Relaxed structures: amorphous SiO2/HfO2 with an oxide layer of 75% Ba and 25% Nd

Each slab has the added oxide between SiO2 below and HfO2 above. Learned potentials melted, quenched and relaxed it. DFT then relaxed only its middle, for up to 12 steps.

A slab (Ba6Hf24Nd2O105Si24), relaxed in r2SCAN:
161
Lattice="10.5 0 0 0 10.5 0 0 0 30" pbc="T T F"
O 4.016 4.548 5.468
O 9.2 5.596 5.54
O 5.059 8.904 5.549
O 1.372 5.433 5.588
O 3.246 7.139 5.648
O 6.581 5.103 5.674
O 7.426 7.683 5.713
O 5.934 2.507 5.832
O 7.062 10.428 5.786
O 8.515 2.015 5.935
O 2.529 9.743 5.926
O 0.161 3.307 6.108
Si 5.436 4.038 6.14
Si 2.9 5.617 6.056
Si 7.759 6.128 6.122
O 0.315 0.647 6.238
Si 3.629 8.592 6.22
Si 6.535 8.962 6.215
Si 0.003 4.905 6.261
Si 7.073 1.446 6.366
Si 9.963 1.967 6.638
Si 1.467 10.311 7.011
O 2.956 5.472 7.681
O 7.894 6.068 7.734
O 0.84 8.974 7.73
O 5.168 4.098 7.755
O 10.377 5.223 7.86
O 3.792 8.636 7.856
O 6.391 8.9 7.854
O 7.075 1.338 7.984
O 2.117 0.875 8.085
O 5.305 6.587 8.214
O 9.82 1.981 8.258
Si 4.356 5.309 8.479
O 4.625 1.343 8.564
Si 5.158 8.145 8.597
Si 9.157 5.873 8.713
Si 6.067 1.565 9.216
O 9.683 7.356 9.229
Si 0.079 8.766 9.188
Si 3.18 1.178 9.307
O 9.775 10.178 9.52
Si 10.046 1.281 9.695
O 6.593 3.059 9.803
O 8.875 4.638 9.75
O 3.88 5.138 9.991
O 3.173 2.533 10.127
O 5.346 8.306 10.161
O 3.148 10.333 10.217
O 6.215 0.546 10.434
O 1.104 8.617 10.419
O 0.739 1.917 10.463
Si 7.987 3.477 10.467
Nd 1.748 4.072 10.614
O 8.76 1.952 10.8
Si 2.357 9.331 11.196
O 3.253 8.072 11.646
Si 4.891 8.143 11.718
O 7.756 4.117 11.903
Si 5.926 0.514 12.063
Ba 5.051 4.338 12.206
O 5.231 9.584 12.444
Si 8.731 1.25 12.502
O 5.493 6.945 12.543
O 1.951 10.13 12.522
O 7.486 0.291 12.609
O 5.308 1.828 12.641
O 10.03 0.353 12.661
O 10.316 4.33 12.73
O 2.547 4.411 12.674
Si 8.786 4.091 13.213
Si 0.94 0.367 13.529
O 8.7 2.464 13.552
O 1.312 1.873 13.898
Hf 1.421 3.837 14.117
O 8.148 5.055 14.266
Ba 9.816 7.394 14.388
O 0.733 9.944 14.831
Ba 5.636 7.951 15.03
O 0.482 5.228 15.328
O 7.899 8.486 15.255
O 2.499 3.955 15.857
Ba 8.643 0.036 16.289
O 3.369 8.725 16.366
Ba 7.706 4.505 16.696
Si 1.19 4.604 16.703
Hf 1.571 9.41 16.69
O 0.174 8.03 16.78
O 6.837 1.61 17.115
O 0.178 3.391 17.059
Ba 3.882 1.953 17.485
O 6.065 6.497 17.481
O 1.278 0.656 17.596
O 1.536 5.753 17.811
Nd 3.877 7.338 18.269
O 8.916 6.092 18.525
O 5.714 3.417 18.636
O 9.031 0.861 18.727
O 1.847 8.573 18.661
O 8.888 8.641 18.676
O 5.673 8.758 18.651
Hf 0.238 2.131 18.801
O 2.034 3.112 18.815
O 8.849 3.376 18.776
Hf 0.102 7.284 18.773
Hf 7.241 7.347 18.928
Hf 7.29 2.04 18.985
O 3.724 0.354 19.719
O 3.752 5.611 19.762
O 7.003 0.489 20.223
Hf 2.076 4.478 20.207
Hf 8.984 4.715 20.242
O 0.342 5.758 20.186
O 7.039 5.777 20.202
Hf 9.026 9.931 20.231
O 0.442 0.531 20.265
Hf 5.392 4.453 20.271
Hf 2.053 9.83 20.262
Hf 5.356 9.794 20.304
O 0.155 3.255 20.642
O 0.133 8.478 20.614
O 3.719 8.471 20.716
O 7.255 8.485 20.725
O 3.747 3.301 20.811
O 7.223 3.27 20.767
O 1.966 4.399 22.356
O 5.468 4.4 22.355
O 8.967 4.399 22.354
O 5.468 9.65 22.365
O 1.965 9.651 22.367
O 8.965 9.65 22.37
O 1.967 1.87 22.554
O 5.464 1.871 22.555
O 8.965 1.871 22.556
O 1.966 7.125 22.559
O 5.465 7.123 22.559
O 8.966 7.124 22.56
Hf 0.216 2.985 22.837
Hf 3.716 2.984 22.839
Hf 7.215 2.986 22.837
Hf 3.717 8.237 22.849
Hf 0.216 8.238 22.852
Hf 7.216 8.238 22.85
Hf 1.966 0.401 23.949
Hf 5.465 0.399 23.948
Hf 1.966 5.646 23.942
Hf 5.465 5.646 23.942
Hf 8.965 5.645 23.942
Hf 8.964 0.403 23.951
O 0.215 4.35 24.311
O 3.717 4.35 24.312
O 7.218 4.351 24.312
O 0.217 9.605 24.326
O 3.72 9.603 24.323
O 7.214 9.604 24.326
O 0.216 1.547 24.366
O 3.714 1.545 24.37
O 7.214 1.547 24.367
O 0.216 6.791 24.37
O 3.714 6.791 24.371
O 7.214 6.791 24.37

A slab (Ba6Hf24Nd2O105Si24), relaxed in r2SCAN:
161
Lattice="10.5 0 0 0 10.5 0 0 0 30" pbc="T T F"
O 6.726 3.791 5.345
O 4.233 2.712 5.415
O 1.91 1.123 5.804
O 9.252 4.657 5.841
Si 5.255 3.833 6.03
O 4.84 5.424 6.009
O 0.233 6.815 6.158
O 0.331 9.541 6.18
Si 3.357 1.663 6.331
Si 7.985 3.82 6.373
O 4.16 0.255 6.559
O 8.543 8.26 6.634
O 8.288 2.269 6.691
Si 10.364 5.351 6.796
Si 10.164 8.204 6.793
Si 1.011 0.326 6.906
O 1.026 4.237 6.939
O 6.202 9.382 7.033
O 4.175 7.852 7.165
Si 4.406 6.244 7.375
Si 4.647 9.438 7.412
O 10.489 1.35 7.611
O 2.946 2.609 7.612
O 5.408 3.419 7.627
Si 7.622 9.087 7.686
O 7.623 4.59 7.763
O 3.037 5.492 7.765
Si 8.918 1.454 7.93
Si 2.288 4.052 7.94
O 8.337 10.475 8.023
O 1.908 10.267 8.13
O 9.9 5.67 8.329
O 10.433 8.205 8.407
Si 6.268 4.406 8.616
O 5.475 5.844 8.583
O 4.267 9.809 8.953
O 7.386 8.302 9.072
O 8.599 2.178 9.327
Si 10.288 6.881 9.335
Si 2.801 10.187 9.452
O 2.006 4.036 9.562
O 6.376 3.611 9.966
O 2.907 1.089 10.198
O 1.017 6.87 10.388
O 8.986 6.971 10.385
O 2.571 8.943 10.431
Si 7.42 7.574 10.537
Si 8.767 1.554 10.824
O 6.573 6.16 10.837
O 3.932 5.289 10.97
Si 2.562 4.364 11.091
O 8.559 10.485 11.177
O 10.319 1.518 11.406
O 5.307 1.652 11.39
Si 6.259 2.946 11.425
Si 1.539 8.11 11.382
O 0.282 9.152 11.486
Si 3.666 1.505 11.583
O 6.866 8.52 11.692
O 7.791 2.466 11.755
O 3.141 3 11.825
Si 5.321 5.624 11.804
Ba 9.337 4.824 12.006
Si 10 10.429 12.047
O 1.418 4.755 12.126
O 5.879 4.17 12.395
Nd 4.619 8.891 12.514
O 3.354 0.445 12.708
O 2.356 7.795 12.695
O 4.996 6.628 12.979
O 9.975 0.028 13.621
O 9.115 6.58 13.611
Ba 1.113 2.462 13.718
Ba 8.063 8.751 14.336
O 5.514 9.331 14.461
O 9.177 3.936 14.553
Ba 3.094 6.026 14.772
Hf 9.204 5.73 15.305
O 2.739 3.365 15.437
O 5.388 1.615 15.866
O 5.314 4.78 15.89
O 0.376 2.016 16.055
O 7.438 6.298 16.099
O 10.147 7.554 16.053
O 0.714 5.268 16.154
Hf 5.454 10.2 16.22
Ba 0.999 10.011 16.321
Ba 8.311 2.229 16.474
Hf 4.326 3.183 16.615
O 7.429 10.123 16.658
Si 6.001 5.975 16.796
O 4.986 7.276 16.862
O 2.137 7.532 16.9
O 3.551 9.887 16.901
Si 0.712 6.744 16.989
Hf 1.314 3.328 17.157
O 3.16 4.601 17.682
O 2.675 1.971 17.823
O 10.14 3.2 18.321
O 6.139 5.362 18.287
Hf 3.761 8.245 18.267
O 5.176 2.528 18.434
O 0.095 6.327 18.392
O 5.36 9.86 18.486
O 10.134 9.903 18.525
Hf 3.966 0.803 18.914
Nd 7.819 9.717 18.959
Hf 3.709 5.375 19.435
O 2.526 7.081 19.408
O 2.596 9.869 19.421
O 7.756 1.658 19.536
O 4.96 7.174 19.747
O 7.793 7.622 19.723
Hf 9.37 2.917 20.091
Hf 6.732 6.125 20.148
Hf 6.17 2.776 20.185
O 7.663 4.19 20.182
Hf 0.83 6.189 20.243
Hf 0.709 9.873 20.163
O 2.192 4.696 20.321
O 10.261 1.108 20.695
O 4.816 1.238 20.664
O 5.085 4.524 20.683
O 0.037 8.092 20.722
O 10.105 4.66 20.765
O 1.027 9.817 22.35
O 6.277 9.822 22.348
O 1.031 2.826 22.352
O 6.281 2.828 22.352
O 1.029 6.316 22.354
O 6.28 6.318 22.354
O 9.002 2.82 22.546
O 9.002 6.319 22.549
O 3.749 9.815 22.546
O 9 9.82 22.54
O 3.754 2.819 22.552
O 3.751 6.316 22.553
Hf 4.863 1.066 22.834
Hf 10.115 1.07 22.832
Hf 4.868 4.568 22.84
Hf 10.118 4.569 22.836
Hf 4.863 8.066 22.836
Hf 10.114 8.069 22.833
Hf 2.279 2.816 23.939
Hf 7.529 2.818 23.936
Hf 2.278 6.314 23.941
Hf 7.529 6.319 23.939
Hf 2.276 9.812 23.937
Hf 7.528 9.819 23.932
O 0.981 1.07 24.306
O 6.232 1.072 24.305
O 0.984 4.569 24.314
O 6.235 4.572 24.315
O 0.981 8.066 24.309
O 6.233 8.073 24.307
O 3.421 1.061 24.359
O 8.674 1.066 24.357
O 3.427 4.564 24.366
O 8.677 4.567 24.359
O 3.422 8.066 24.364
O 8.674 8.072 24.358

A slab (Ba6Hf24Nd2O105Si24), relaxed in r2SCAN:
161
Lattice="10.5 0 0 0 10.5 0 0 0 30" pbc="T T F"
O 2.177 1.953 5.12
O 4.917 3.121 5.382
O 10.025 1.533 5.538
O 7.594 2.522 5.634
O 1.139 9.95 5.64
O 7.888 10.375 5.767
Si 1.027 1.058 5.898
Si 3.613 2.255 5.893
O 4.228 0.771 6.067
Si 8.544 1.323 6.183
Si 6.32 3.353 6.219
O 6.665 4.953 6.226
O 7.317 7.693 6.164
O 0.892 7.412 6.378
O 9.104 5.886 6.499
O 3.289 8.769 6.518
O 0.946 4.78 6.721
Si 1.653 8.799 6.687
Si 7.544 6.204 6.806
Si 7.343 9.203 6.767
Si 0.102 6.146 7.028
Si 4.272 9.977 7.036
O 3.107 3.1 7.193
O 5.803 9.532 7.159
O 1.308 1.248 7.503
O 6.145 2.661 7.697
Si 2.081 4.221 7.728
O 8.712 1.345 7.827
O 8.376 9.32 8.047
O 3.034 5.487 8.084
O 1.35 9.315 8.229
O 3.615 0.023 8.421
O 7.179 6.339 8.385
Si 2.012 0.276 8.615
O 10.498 6.438 8.608
O 4.763 7.575 8.814
Si 8.544 0.18 8.951
O 1.375 3.651 9.068
Si 3.697 6.399 9.216
Si 6.463 2.362 9.281
Si 6.09 6.717 9.537
O 7.188 0.876 9.559
O 7.206 3.732 9.732
O 4.886 5.576 10.012
Si 0.764 6.762 10.046
O 2.392 7.034 9.988
O 9.673 10.371 10.008
O 1.935 0.781 10.116
O 9.523 3.283 10.342
Si 0.513 3.79 10.416
O 5.331 2.173 10.488
O 6.723 7.497 10.725
O 0.677 5.349 10.912
O 0.122 8.021 10.856
Si 8.139 3.81 11.087
Si 10.013 9.486 11.327
O 1.175 2.782 11.544
Si 1.53 1.184 11.62
Ba 4.907 8.737 11.789
O 8.354 5.102 11.934
Si 6.056 1.877 11.951
O 7.53 2.577 11.997
O 0.506 0.035 12.089
O 6.315 0.328 12.308
O 8.828 9.249 12.349
O 2.658 1.143 12.77
Ba 2.727 4.468 13.019
O 5.118 2.516 13.147
O 3.896 6.813 13.236
Ba 9.082 6.917 13.532
O 2.683 9.135 13.474
O 1.292 6.827 13.824
Hf 7.711 10.271 13.826
Si 2.764 0.133 14.08
Si 2.712 7.563 14.059
O 6.947 8.673 14.44
O 4.286 0.385 14.586
Si 5.215 1.771 14.645
O 6.718 1.245 14.858
O 9.255 0.249 15.009
O 1.694 0.441 15.228
O 1.993 4.349 15.247
O 3.11 7.608 15.637
O 4.667 2.75 15.744
Ba 4.793 5.459 15.739
O 10.359 8.18 16.002
Hf 0.124 10.075 16.201
Nd 1.135 6.311 16.371
Ba 5.329 9.257 16.711
Ba 8.396 2.528 16.825
Nd 1.718 2.83 17.018
O 10.284 4.549 17.136
O 6.438 4.237 17.154
O 3.493 4.243 17.507
O 10.441 0.994 17.597
O 6.478 1.244 17.821
O 3.431 1.415 17.866
Hf 5.052 2.701 18.006
O 5.447 7.03 18.361
O 1.78 6.577 18.593
O 8.587 6.604 18.653
Hf 6.792 5.399 18.802
O 1.57 9.625 18.872
O 8.524 9.676 18.951
O 1.371 3.95 19.139
Hf 10.023 4.934 19.13
O 5.042 9.757 19.112
O 8.296 4.062 19.202
Hf 3.077 4.929 19.325
O 5.124 4.298 19.436
Hf 10.288 0.334 19.658
Hf 3.23 0.374 19.683
Hf 6.874 0.37 19.699
O 1.504 1.515 19.948
O 8.592 1.563 19.903
O 5.023 1.771 19.904
Hf 1.59 7.942 20.183
Hf 8.575 7.945 20.214
Hf 5.101 7.971 20.244
O 10.363 6.404 20.523
O 6.765 6.42 20.578
O 3.403 6.478 20.555
O 10.328 8.985 20.62
O 3.275 8.995 20.662
O 6.838 8.984 20.678
O 3.218 3.822 21.207
O 10.258 3.787 21.232
O 6.811 3.705 21.513
O 6.771 1.192 21.64
O 10.295 1.223 21.674
O 3.294 1.257 21.652
Hf 1.494 2.648 21.75
Hf 8.532 2.697 21.782
Hf 5.061 2.761 21.803
O 1.537 7.215 22.266
O 5.038 7.214 22.26
O 8.551 7.21 22.265
Hf 3.308 5.68 22.463
Hf 6.813 5.678 22.462
Hf 10.308 5.677 22.464
O 1.541 9.785 22.942
O 5.047 9.786 22.93
O 8.541 9.781 22.945
O 1.557 4.691 22.961
O 5.058 4.694 22.959
O 8.557 4.687 22.97
Hf 3.289 0.386 23.479
Hf 6.79 0.385 23.491
Hf 10.287 0.383 23.49
O 1.547 1.721 23.645
O 5.046 1.721 23.647
O 8.548 1.717 23.663
Hf 1.544 8.117 24.071
Hf 5.045 8.122 24.066
Hf 8.547 8.113 24.073
O 3.298 6.866 24.203
O 6.798 6.868 24.2
O 10.298 6.862 24.209
O 3.3 9.308 24.782
O 6.787 9.306 24.791
O 10.293 9.303 24.791

A slab (Ba6Hf24Nd2O105Si24), relaxed in r2SCAN:
161
Lattice="10.5 0 0 0 10.5 0 0 0 30" pbc="T T F"
O 7.251 0.693 5.497
O 0.292 7.362 5.528
O 4.544 0.043 5.581
O 9.718 9.804 5.613
O 3.735 7.748 5.722
O 1.915 9.595 5.653
O 0.119 4.393 5.946
O 5.562 2.706 5.971
Si 5.759 1.071 6.134
Si 0.486 8.895 6.098
Si 3.477 9.357 6.103
Si 8.717 0.44 6.229
O 9.642 1.796 6.228
O 4.323 5.068 6.228
Si 0.344 5.976 6.425
Si 3.5 6.407 6.684
Si 5.507 4.121 6.843
Si 10.071 3.192 6.94
O 1.92 6.02 6.902
O 6.832 5.11 6.974
O 9.479 6.137 7.354
O 5.866 0.78 7.73
O 8.721 3.647 7.705
O 0.529 8.757 7.732
O 3.595 9.379 7.731
O 8.28 10.356 7.701
Si 8.234 5.179 7.842
O 4.152 6.838 8.111
O 6.113 8.684 8.117
O 0.654 3.058 8.156
O 5.189 3.599 8.351
Si 6.819 10.139 8.384
Si 4.563 8.34 8.536
O 0.574 0.648 8.728
Si 0.458 9.596 9.104
O 7.913 5.731 9.316
Si 0.626 2.112 9.475
Si 5.446 3.398 9.923
O 6.676 10.279 10.015
O 7.033 2.988 10.131
O 1.386 8.573 10.059
O 4.577 8.572 10.131
O 9.649 9.297 10.111
O 4.408 2.256 10.346
O 9.704 2.331 10.308
O 1.93 2.507 10.35
Si 8.659 5.995 10.72
O 10.136 6.648 10.663
O 5.108 4.704 10.824
Si 5.459 9.674 10.931
Si 8.391 3.002 11.013
Si 0.085 8.212 11.001
Si 3.211 1.489 11.126
O 2.034 0.26 11.16
O 8.858 4.535 11.4
O 4.484 0.243 11.588
O 7.74 6.991 11.581
O 6.133 8.953 12.266
O 8.086 2.322 12.451
Si 4.946 4.887 12.455
Ba 1.202 4.271 12.576
O 0.052 8.467 12.564
Si 1.722 0.565 12.745
O 5.417 6.438 12.745
Si 6.645 7.43 12.666
O 2.935 1.81 12.765
O 6.064 3.89 13.081
O 3.527 4.734 13.106
O 0.39 1.321 13.158
Ba 8.8 10.371 13.34
Si 7.026 2.751 13.713
O 2.285 9.921 13.723
O 6.313 1.345 14.048
O 7.375 7.618 14.094
Nd 4.588 10.38 14.059
O 0.963 5.735 14.643
Nd 1.101 8.022 14.822
O 7.811 3.286 14.98
O 5.214 8.48 15.412
O 10.355 10.024 15.534
Si 6.77 8.106 15.576
Ba 1.529 1.605 15.778
O 7.569 9.534 15.794
Ba 9.352 5.025 16.013
O 3.7 0.214 16.061
Ba 3.345 5.4 16.31
O 2.713 7.933 16.413
O 7.221 7.018 16.646
O 10.199 7.623 16.733
Hf 9.184 9.376 16.927
O 3.337 2.972 17.048
O 10.222 2.771 17.089
Hf 4.007 9.162 17.217
Ba 6.914 2.008 17.284
O 5.7 8.64 18.23
O 8.94 0.365 18.303
O 1.401 5.763 18.342
O 4.993 0.534 18.377
O 5.262 5.891 18.465
O 1.651 1.117 18.65
O 8.739 5.787 18.553
Hf 3.696 2.087 18.72
Hf 10.427 7.067 18.701
O 8.64 8.353 18.712
Hf 6.879 7.079 18.792
Hf 10.175 2.037 18.865
O 5.442 3.114 19.074
O 3.286 9.121 19.186
O 8.349 2.933 19.261
O 0.496 8.736 19.566
O 3.146 3.565 19.986
Hf 5.248 9.838 20.005
O 0.182 3.57 20.072
Hf 4.995 4.754 20.054
Hf 1.74 4.928 20.137
Hf 1.775 10.166 20.075
Hf 8.805 4.582 20.154
Hf 8.508 9.846 20.157
O 6.843 8.484 20.409
O 6.942 0.544 20.492
O 6.934 5.645 20.506
O 10.302 0.616 20.589
O 3.545 0.71 20.627
O 3.406 6.019 20.645
O 10.402 6.073 20.596
O 5.175 4.75 22.242
O 1.676 4.752 22.244
O 8.673 4.752 22.245
O 1.677 10.003 22.241
O 5.174 9.999 22.242
O 8.673 10.002 22.239
O 1.676 2.029 22.437
O 5.175 2.026 22.437
O 8.674 2.028 22.436
O 1.674 7.277 22.435
O 5.175 7.274 22.436
O 8.674 7.277 22.436
Hf 3.424 0.912 22.728
Hf 6.924 0.911 22.727
Hf 10.424 0.914 22.724
Hf 3.423 6.161 22.725
Hf 6.923 6.161 22.727
Hf 10.423 6.163 22.728
Hf 1.676 3.497 23.828
Hf 5.175 3.496 23.826
Hf 8.675 3.497 23.827
Hf 1.675 8.747 23.824
Hf 5.175 8.745 23.826
Hf 8.675 8.748 23.823
O 3.425 4.788 24.198
O 6.922 4.788 24.2
O 10.424 4.791 24.2
O 3.423 7.597 24.25
O 3.424 10.038 24.2
O 6.925 10.038 24.198
O 10.424 10.04 24.193
O 3.425 2.347 24.254
O 6.925 2.347 24.253
O 10.425 2.349 24.252
O 6.925 7.597 24.252
O 10.425 7.6 24.251

A slab (Ba6Hf24Nd2O105Si24), relaxed in r2SCAN:
161
Lattice="10.5 0 0 0 10.5 0 0 0 29" pbc="T T F"
O 6.674 5.241 5.008
O 9.338 4.465 5.149
O 8.583 6.984 5.238
O 5.724 2.921 5.252
O 5.652 0.36 5.382
O 0.932 2.723 5.525
O 3.814 4.537 5.463
O 0.122 8.522 5.48
O 7.84 9.416 5.476
Si 8.158 5.497 5.638
O 5.369 8.294 5.628
O 1.144 0.239 5.723
Si 5.435 4.437 5.707
O 3.397 1.702 5.815
O 3.029 6.829 5.844
Si 9.041 8.372 5.894
Si 5.002 1.686 5.998
Si 6.322 9.556 6.042
Si 0.051 3.935 6.103
Si 1.845 1.586 6.225
O 1.177 5.092 6.325
Si 1.333 9.261 6.326
Si 2.759 5.348 6.426
O 2.973 9.179 6.369
Si 4.019 7.942 6.46
O 5.596 4.886 7.269
O 8.157 5.403 7.265
O 5.412 1.902 7.543
O 9.838 3.473 7.497
O 8.956 8.503 7.516
O 6.14 9.698 7.66
O 1.737 1.59 7.845
O 4.577 7.365 7.897
O 0.969 8.95 7.883
O 3.217 5.222 8.009
Si 8.679 4.283 8.316
Si 4.744 5.787 8.322
Si 9.995 9.21 8.528
O 9.903 0.354 8.578
O 7.448 3.324 8.774
Si 6.21 2.289 8.868
Si 0.7 1.348 9.143
Si 6.083 9.955 9.271
O 6.881 0.926 9.451
O 8.956 5.22 9.608
O 4.605 9.942 9.75
O 5.123 2.924 9.85
O 5.101 5.702 9.861
O 10.19 8.449 9.93
O 10.46 2.478 9.979
Ba 2.716 8.494 10.033
O 7.042 8.906 10.13
O 1.712 0.617 10.259
O 2.608 6.023 10.813
Si 8.577 5.384 11.194
Si 4.088 5.62 11.166
Nd 8.488 1.725 11.545
Si 4.966 2.797 11.469
Si 10.027 8.069 11.517
O 3.883 1.631 11.691
O 9.697 6.495 11.653
Si 7.273 9.204 11.731
Si 2.443 0.926 11.751
Ba 1.013 4.2 11.782
O 7.161 5.928 11.75
O 8.909 3.987 11.855
O 4.113 4.157 11.888
O 8.881 9.061 12.021
O 6.888 0.175 12.111
O 6.372 2.743 12.189
O 4.706 6.63 12.265
O 0.894 8.314 12.285
O 2.767 9.952 12.335
O 1.477 1.817 12.674
O 6.588 8.24 12.826
Si 6.22 6.673 12.89
Si 1.849 9.091 13.427
O 9.132 1.367 13.704
O 10.346 3.678 14.291
Ba 7.742 3.839 14.276
O 6.211 6.042 14.346
O 2.7 8.069 14.26
O 1.019 10.164 14.295
Hf 0.422 1.709 14.559
Ba 6.623 0.147 14.723
Ba 3.569 5.665 14.875
O 9.093 5.81 15.434
O 1.876 3.345 15.684
O 6.699 2.32 15.997
Hf 0.098 4.717 16.032
O 1.494 6.171 16.169
O 6.871 8.697 16.2
O 0.545 1.34 16.523
Ba 1.803 9.284 16.738
Nd 7.38 6.433 16.772
O 8.977 3.884 17.361
O 3.245 0.968 17.499
Hf 1.976 2.533 17.546
O 3.72 7.426 17.468
O 8.954 7.91 17.62
O 3.51 4.191 17.652
O 8.254 0.691 17.817
Hf 7.296 2.657 17.784
O 0.905 4.422 18.027
Hf 2.405 5.95 18.011
Hf 7.38 9.288 18.01
O 6.343 4.529 18.059
O 5.542 9.861 18.573
O 6.496 7.509 18.749
O 0.394 9.64 18.852
O 5.724 2.191 18.994
O 0.56 2.221 19.107
O 1.192 6.978 19.134
Hf 4.246 0.747 19.206
Hf 9.778 0.679 19.221
Hf 4.755 4.049 19.212
Hf 4.644 7.929 19.202
Hf 9.824 4.042 19.256
Hf 9.93 7.815 19.334
O 3.285 2.563 19.727
O 8.53 2.557 19.716
O 8.991 5.937 19.703
O 3.796 5.956 19.671
O 3.353 9.466 19.778
O 8.523 9.497 19.823
O 4.596 0.736 21.396
O 9.848 0.744 21.401
O 4.59 4.239 21.391
O 9.842 4.253 21.398
O 4.598 7.734 21.399
O 9.85 7.759 21.408
O 2.067 0.743 21.593
O 7.317 0.743 21.597
O 2.061 4.242 21.584
O 7.314 4.249 21.591
O 2.068 7.745 21.596
O 7.32 7.747 21.603
Hf 3.178 2.493 21.873
Hf 8.427 2.498 21.878
Hf 3.181 5.992 21.874
Hf 8.432 5.997 21.887
Hf 3.183 9.493 21.88
Hf 8.436 9.498 21.892
Hf 0.594 0.746 22.986
Hf 5.843 0.741 22.984
Hf 0.593 4.246 22.981
Hf 5.839 4.242 22.979
Hf 0.599 7.747 22.991
Hf 5.844 7.74 22.988
O 4.542 2.493 23.35
O 1.737 2.497 23.403
O 6.984 2.494 23.403
O 9.793 2.505 23.352
O 1.743 5.992 23.402
O 4.546 5.985 23.353
O 6.989 5.99 23.412
O 9.801 6.001 23.361
O 1.743 9.498 23.408
O 4.548 9.489 23.357
O 6.989 9.494 23.414
O 9.799 9.505 23.372

A slab (Ba6Hf24Nd2O105Si24), relaxed in r2SCAN:
161
Lattice="10.5 0 0 0 10.5 0 0 0 30" pbc="T T F"
O 9.456 5.36 5.427
O 6.75 5.894 5.449
O 4.896 7.964 5.423
O 4.37 0.25 5.724
O 0.571 7.324 5.723
O 1.628 4.806 5.81
O 2.514 9.02 5.825
O 4.18 5.397 5.881
Si 5.356 6.507 6.042
Si 4.083 9.208 6.147
O 6.089 2.103 6.19
O 3.513 2.834 6.168
Si 0.357 5.767 6.162
O 0.042 10.028 6.177
Si 8.049 5.33 6.254
Si 1.043 8.726 6.384
Si 4.574 1.642 6.541
Si 3.06 4.377 6.482
O 7.927 3.803 6.762
O 8.487 1.21 6.959
Si 7.349 2.369 7.171
Si 9.803 0.37 7.381
O 8.207 6.273 7.574
O 5.62 6.753 7.625
O 4.476 9.098 7.728
O 0.142 5.611 7.783
O 1.114 8.47 7.976
O 4.504 1.344 8.146
O 0.369 1.413 8.086
O 2.906 4.525 8.105
O 9.441 9.755 8.51
Si 4.758 7.742 8.562
O 6.78 2.412 8.707
Si 9.351 6.058 8.688
O 3.315 7.041 8.729
Si 0.017 8.71 9.134
Si 2.925 5.572 9.347
Si 5.448 1.76 9.384
O 9.56 7.444 9.464
Si 0.22 1.775 9.695
O 5.753 8.172 9.766
O 0.696 3.282 9.917
O 9.325 5.016 9.916
O 1.501 5.703 10.119
O 5.551 0.344 10.17
O 9.211 1.451 10.223
O 4.79 2.745 10.46
O 4.018 5.232 10.481
O 1.266 0.943 10.626
Si 0.317 4.665 10.636
O 0.7 8.98 10.569
Si 6.181 9.455 10.676
O 7.775 9.672 10.847
Si 4.918 4.148 11.361
Si 8.448 0.62 11.46
O 6.405 4.643 11.598
Si 0.828 10.229 11.626
Ba 8.297 6.476 12.017
O 5.421 9.132 12.063
O 9.807 0.006 12.232
O 0.173 4.855 12.189
O 7.406 1.398 12.321
Ba 4.164 0.909 12.833
O 4.149 3.802 12.756
O 1.807 10.066 12.853
Ba 2.222 6.188 13.345
O 6.209 6.887 13.426
Si 5.702 8.377 13.526
O 10.299 7.217 13.874
O 6.967 9.347 14.073
Ba 6.354 4.16 14.223
O 4.341 8.645 14.317
Ba 10.258 10.036 14.847
O 8.321 5.782 15.14
Si 9.802 6.452 15.189
O 5.376 0.488 15.46
Si 6.752 10.096 15.51
O 8.052 0.42 15.933
O 0.465 5.533 15.883
O 2.837 6.97 16.199
O 9.904 2.455 16.277
O 5.724 5.791 16.283
O 9.575 7.593 16.392
O 6.567 8.753 16.497
O 6.477 2.754 16.596
O 3.599 3.655 16.611
Hf 7.304 6.863 16.625
Nd 4.096 9.034 16.607
O 2.854 0.845 16.701
O 1.264 9.332 17.01
Hf 4.734 1.886 17.09
Nd 1.206 3.452 17.131
Hf 8.244 2.081 17.213
Hf 3.968 5.591 17.315
Hf 1.04 7.209 17.265
Si 1.947 0.075 17.861
O 5.248 0.185 18.061
O 2.02 5.501 18.155
O 4.492 7.407 18.193
O 1.093 1.277 18.542
O 7.718 6.453 18.47
O 8.134 0.846 18.77
O 8.238 3.508 18.866
O 2.926 9.806 18.878
O 4.442 2.309 19.061
O 0.521 7.276 19.097
O 4.63 5.116 19.248
O 0.396 3.793 19.292
Hf 4.504 0.193 19.952
Ba 7.989 8.913 20.036
Hf 7.847 5.21 20.083
Hf 1.102 5.577 20.105
Hf 4.6 7.119 20.131
O 5.371 8.928 20.238
Hf 7.874 2.086 20.299
Hf 1.148 2.245 20.368
Hf 4.484 3.623 20.547
O 2.483 3.822 20.635
O 6.556 3.685 20.723
O 6.231 1.042 20.827
O 9.615 5.926 20.772
O 6.401 6.469 20.827
O 2.778 6.583 20.824
O 2.843 1.188 20.85
O 9.768 1.594 20.873
O 1.008 4.987 22.454
O 4.515 4.988 22.456
O 8.009 4.984 22.458
O 1.008 10.237 22.454
O 4.518 10.237 22.455
O 8.009 10.235 22.458
O 1.008 2.26 22.647
O 4.511 2.262 22.648
O 1.01 7.511 22.646
O 4.512 7.512 22.65
O 8.008 2.26 22.654
O 8.011 7.51 22.652
Hf 2.76 1.148 22.938
Hf 6.259 1.144 22.943
Hf 9.758 1.145 22.941
Hf 2.761 6.397 22.938
Hf 6.261 6.395 22.942
Hf 9.759 6.396 22.939
Hf 1.009 3.731 24.036
Hf 4.51 3.731 24.038
Hf 8.009 3.731 24.041
Hf 1.012 8.981 24.036
Hf 4.514 8.981 24.038
Hf 8.012 8.98 24.041
O 2.759 5.024 24.408
O 6.259 5.021 24.415
O 9.758 5.023 24.412
O 2.761 10.274 24.406
O 6.26 10.271 24.417
O 9.76 10.273 24.413
O 2.758 2.583 24.462
O 6.257 2.581 24.468
O 9.76 2.583 24.465
O 2.761 7.834 24.463
O 6.261 7.83 24.467
O 9.763 7.833 24.464
